Relaxed point defects in CaMgSiO4 (Pnma)

Each is one defect in a periodic cell, named by the atoms that it adds and removes. Nearby atoms may have rearranged, and its site needn't be the most stable one. Unless it was free, the lattice is the bulk crystal's, which may come from another functional.

Fe in place of one Ca atom (Ca15FeMg16O64Si16, atomic moments summing to 3.9 μB), relaxed in HSE06:
112
Lattice="0 -6.3659 -9.6292 0 6.3659 -9.6292 11.0906 -6.3659 0" pbc="T T T"
O 1.663 -0.18 -17.859
Si 0.927 -1.528 -17.252
Mg 5.547 -3.18 -16.861
Si 10.229 -4.775 -16.427
O 9.501 -6.077 -15.745
O 6.128 -4.775 -15.651
O 9.5 -3.474 -15.745
O 0.627 1.59 -15.693
O 3.923 -3.471 -15.555
O 0.852 -1.582 -15.64
O 6.385 -1.581 -15.641
Si 4.659 -4.775 -14.889
Ca 3.057 -1.591 -14.563
Mg 0.026 -0.001 -14.434
Ca 8.042 -4.775 -14.342
Si 6.435 -1.588 -14.025
O 7.174 -6.658 -13.362
O 7.173 -2.893 -13.362
O 7.164 -0.281 -13.355
O 4.702 -4.775 -13.273
O 4.968 -1.588 -13.263
O 10.522 -7.961 -13.217
O 10.28 -4.776 -13.208
O 1.625 -2.905 -13.14
O 1.633 -0.297 -13.115
Si 0.9 -1.606 -12.457
Ca 2.482 -4.776 -12.158
Mg 5.53 -0.002 -12.054
Ca 2.476 1.59 -12.144
Mg 5.547 -6.364 -12.048
Mg 5.546 -3.187 -12.048
Ca 8.611 -7.961 -11.932
Ca 8.61 -1.591 -11.932
Si 10.226 -4.776 -11.587
O 9.463 -9.837 -10.941
O 9.487 -6.085 -10.932
O 0.569 -4.775 -10.856
O 9.487 -3.467 -10.932
O 6.108 1.59 -10.855
O 6.402 -7.958 -10.823
O 3.919 -6.081 -10.753
O 6.117 -4.775 -10.83
O 3.919 -3.47 -10.753
O 0.871 -1.622 -10.837
O 6.402 -1.595 -10.823
O 0.595 1.59 -10.809
O 0.87 4.8 -10.837
O 3.914 0.281 -10.729
O 3.915 2.9 -10.731
Si 4.64 -4.775 -10.073
Si 4.649 1.59 -10.073
Ca 3.079 -7.933 -9.732
Ca 3.079 -1.619 -9.731
Mg 0.014 -6.334 -9.622
Mg 0.014 -3.217 -9.622
Mg 0.024 -0.027 -9.61
Mg 0.024 3.207 -9.61
Ca 8.028 -4.775 -9.531
Ca 8.02 1.59 -9.538
Si 6.449 -7.957 -9.207
Si 6.449 -1.595 -9.206
O 7.18 -9.262 -8.538
O 7.177 -6.65 -8.54
O 4.668 -4.775 -8.46
O 7.177 -2.901 -8.539
O 7.181 -0.289 -8.539
O 4.701 1.591 -8.457
O 10.229 -11.141 -8.414
O 4.98 -7.961 -8.449
O 10.559 -8.009 -8.406
O 10.273 -4.776 -8.405
O 4.981 -1.59 -8.448
O 10.56 -1.544 -8.406
O 1.664 -0.358 -8.298
O 1.665 3.537 -8.298
O 1.663 -3.007 -8.228
Si 0.926 -1.659 -7.622
Mg 5.493 -6.351 -7.263
Fe 2.394 -4.778 -7.264
Mg 5.493 -3.2 -7.261
Ca 2.48 1.59 -7.341
Mg 5.548 -0.004 -7.232
Ca 8.621 -7.967 -7.121
Ca 8.621 -1.584 -7.121
Si 10.207 -4.776 -6.79
O 9.465 -6.082 -6.135
O 9.466 -3.47 -6.135
O 3.808 -6.063 -5.998
O 6.044 -4.779 -6.028
O 3.818 -3.483 -5.994
O 0.851 -1.605 -6.01
O 6.389 -1.604 -6.012
O 0.579 1.59 -6.022
O 3.923 0.286 -5.925
Si 4.556 -4.776 -5.304
Ca 3.058 -1.594 -4.933
Mg 11.085 -6.37 -4.809
Mg 0.026 -3.185 -4.805
Mg 11.086 -3.183 -4.81
Ca 7.987 -4.776 -4.746
Si 6.437 -1.598 -4.396
O 4.617 -4.777 -3.684
O 7.164 -2.905 -3.726
O 10.521 -7.958 -3.588
O 10.222 -4.775 -3.602
O 4.969 -1.596 -3.633
O 1.632 -2.889 -3.486
O 1.625 -0.281 -3.51
Si 0.899 -1.581 -2.827
Mg 5.53 -3.183 -2.425
Si 10.189 -4.776 -1.986
O 9.463 -6.081 -1.312

Fe in place of one Ca atom (Ca15FeMg16O64Si16, charge -1, atomic moments summing to 3 μB), relaxed in HSE06:
112
Lattice="0 -6.3659 -9.6292 0 6.3659 -9.6292 11.0906 -6.3659 0" pbc="T T T"
O 1.617 -0.282 -17.922
Si 0.888 -1.582 -17.272
Mg 5.55 -3.181 -16.854
Si 10.206 -4.777 -16.423
O 9.456 -6.079 -15.756
O 9.458 -3.473 -15.755
O 0.831 -1.615 -15.655
O 0.565 1.588 -15.658
O 6.115 -4.775 -15.645
O 3.917 -3.466 -15.554
O 6.416 -1.609 -15.635
Si 4.645 -4.774 -14.888
Ca 3.061 -1.566 -14.578
Mg 0.023 0.004 -14.464
Ca 8.029 -4.775 -14.341
Si 6.44 -1.594 -14.021
O 7.176 -6.654 -13.35
O 4.685 -4.774 -13.274
O 7.175 -2.897 -13.348
O 4.973 -1.597 -13.258
O 7.169 -0.289 -13.35
O 10.52 -7.957 -13.229
O 10.235 -4.778 -13.214
O 1.627 -2.904 -13.134
O 1.629 -0.29 -13.134
Si 0.898 -1.596 -12.468
Ca 2.477 1.59 -12.153
Ca 2.488 -4.776 -12.122
Mg 5.527 0.001 -12.051
Mg 5.549 -6.365 -12.049
Mg 5.548 -3.185 -12.049
Ca 8.614 -7.961 -11.931
Ca 8.615 -1.591 -11.93
Si 10.196 -4.777 -11.599
O 9.465 -9.835 -10.939
O 9.461 -6.082 -10.934
O 0.57 -4.777 -10.851
O 6.135 -4.775 -10.873
O 9.462 -3.471 -10.933
O 0.862 -1.595 -10.852
O 0.86 4.773 -10.851
O 6.409 -7.973 -10.821
O 6.408 -1.58 -10.821
O 0.569 1.59 -10.832
O 6.106 1.592 -10.841
O 3.949 -6.085 -10.738
O 3.95 -3.466 -10.739
O 3.908 0.282 -10.723
O 3.908 2.903 -10.722
Si 4.675 -4.775 -10.066
Si 4.643 1.593 -10.067
Ca 3.061 -7.913 -9.698
Ca 3.062 -1.633 -9.703
Mg 11.089 -6.378 -9.625
Mg 0.031 -6.34 -9.6
Mg 0.037 -3.214 -9.6
Mg 0 3.191 -9.624
Ca 8.002 -4.775 -9.521
Ca 8.027 1.591 -9.533
Si 6.449 -7.97 -9.205
Si 6.448 -1.581 -9.204
O 7.173 -9.279 -8.535
O 7.196 -6.674 -8.546
O 4.847 -4.776 -8.473
O 7.194 -2.877 -8.544
O 7.173 -0.273 -8.535
O 10.215 -11.142 -8.413
O 4.986 -7.967 -8.44
O 10.518 -7.962 -8.417
O 10.227 -4.777 -8.403
O 4.985 -1.582 -8.441
O 10.512 -1.595 -8.416
O 4.689 1.592 -8.45
O 1.632 -2.899 -8.297
O 1.616 -0.284 -8.309
O 1.615 3.468 -8.309
Si 0.895 -1.604 -7.645
Mg 5.517 -6.341 -7.254
Fe 2.426 -4.795 -7.35
Mg 5.511 -3.209 -7.254
Ca 2.471 1.592 -7.334
Mg 5.548 -0.003 -7.225
Ca 8.615 -7.964 -7.119
Ca 8.611 -1.59 -7.116
Si 10.191 -4.776 -6.788
O 9.457 -6.081 -6.123
O 9.457 -3.471 -6.123
O 6.123 -4.773 -6.014
O 0.834 -1.572 -6.027
O 6.412 -1.579 -6.007
O 0.566 1.59 -6.023
O 3.954 -6.107 -5.934
O 3.946 -3.446 -5.929
O 3.916 0.284 -5.924
Si 4.629 -4.775 -5.281
Ca 3.061 -1.619 -4.949
Mg 11.089 -6.371 -4.813
Mg 0.026 -3.192 -4.835
Mg 11.088 -3.182 -4.813
Ca 8.003 -4.776 -4.723
Si 6.439 -1.591 -4.392
O 7.167 -2.897 -3.721
O 10.519 -7.962 -3.599
O 4.666 -4.776 -3.65
O 10.228 -4.775 -3.595
O 4.973 -1.585 -3.628
O 1.628 -2.896 -3.505
O 1.626 -0.282 -3.503
Si 0.897 -1.59 -2.838
Mg 5.525 -3.185 -2.423
Si 10.194 -4.775 -1.978
O 9.464 -6.081 -1.31
